Relaxed surfaces of MnAlPt2 (I4/mmm)

Miller indices refer to the conventional cell with roughly a = 4.0 Å, c = 7.2 Å. A slab's termination, or an adsorbate's site, needn't be the most stable one. Unless it was free, the lattice is the bulk crystal's, which may come from another functional.

A (112) slab (4 Al, 4 Mn and 8 Pt atoms, net moment 17.2 μB), relaxed in RPBE:
16
Lattice="4.6368 0 0 0 5.744 0 0 0 21.0443" pbc="T T F"
Mn 0.517 0 6.976
Pt 2.842 1.448 7.227
Al 0.516 2.872 7.157
Pt 2.842 4.296 7.227
Al 2.916 0 9.378
Pt 0.578 1.432 9.377
Mn 2.896 2.872 9.426
Pt 0.578 4.312 9.377
Mn 1.041 0 11.618
Pt 3.359 1.44 11.667
Al 1.021 2.872 11.667
Pt 3.359 4.304 11.667
Pt 1.095 1.424 13.817
Pt 1.095 4.32 13.817
Al 3.421 0 13.887
Mn 3.42 2.872 14.068

A (112) slab with H added as an adsorbate (8 Al, 1 H, 8 Mn and 16 Pt atoms, net moment 34.4 μB), relaxed in RPBE with the first 16 atoms held:
33
Lattice="4.6368 5.744 0 -4.6368 5.744 0 0 0 21.0443" pbc="T T F"
Mn -4.12 5.744 5.726
Mn 0.517 5.744 5.726
Al 0.516 2.872 5.907
Al 0.516 8.616 5.907
Pt -1.795 4.296 5.977
Pt 2.842 4.296 5.977
Pt -1.795 7.192 5.977
Pt 2.842 7.192 5.977
Pt 0.578 1.432 8.127
Pt 0.578 4.312 8.127
Al -1.721 5.744 8.128
Al 2.916 5.744 8.128
Pt 0.578 7.176 8.127
Pt 0.578 10.056 8.127
Mn -1.74 2.872 8.176
Mn -1.74 8.616 8.176
Al 1.051 2.872 10.429
Pt -1.231 4.3 10.425
Pt 3.367 4.301 10.42
Mn -3.572 5.738 10.361
Mn 1.065 5.75 10.361
Pt -1.27 7.187 10.42
Pt 3.406 7.188 10.425
Al 1.046 8.616 10.409
Pt -3.456 4.321 12.561
Pt 1.192 4.342 12.628
Al -1.124 5.748 12.637
Al 3.513 5.74 12.637
Pt -3.445 7.146 12.628
Pt 1.181 7.167 12.561
Mn -1.164 2.872 12.818
Mn -1.091 8.616 12.83
H 0.997 2.872 13.667

A (112) slab (8 Al, 8 Mn and 16 Pt atoms, net moment 34.3 μB), relaxed in RPBE with the first 16 atoms held:
32
Lattice="4.6368 5.744 0 -4.6368 5.744 0 0 0 21.0443" pbc="T T F"
Mn -4.12 5.744 5.726
Mn 0.517 5.744 5.726
Al 0.516 2.872 5.907
Al 0.516 8.616 5.907
Pt -1.795 4.296 5.977
Pt 2.842 4.296 5.977
Pt -1.795 7.192 5.977
Pt 2.842 7.192 5.977
Pt 0.578 1.432 8.127
Pt 0.578 4.312 8.127
Al -1.721 5.744 8.128
Al 2.916 5.744 8.128
Pt 0.578 7.176 8.127
Pt 0.578 10.056 8.127
Mn -1.74 2.872 8.176
Mn -1.74 8.616 8.176
Al 1.016 2.872 10.415
Pt -1.28 4.304 10.42
Pt 3.352 4.304 10.418
Mn -3.601 5.742 10.365
Mn 1.036 5.746 10.365
Pt -1.285 7.184 10.418
Pt 3.357 7.184 10.42
Al 1.015 8.616 10.414
Pt 1.103 1.424 12.564
Pt 1.103 4.32 12.564
Al -1.207 5.744 12.639
Al 3.43 5.744 12.639
Pt 1.101 7.169 12.565
Pt 1.101 10.063 12.565
Mn -1.208 2.872 12.819
Mn -1.209 8.616 12.821
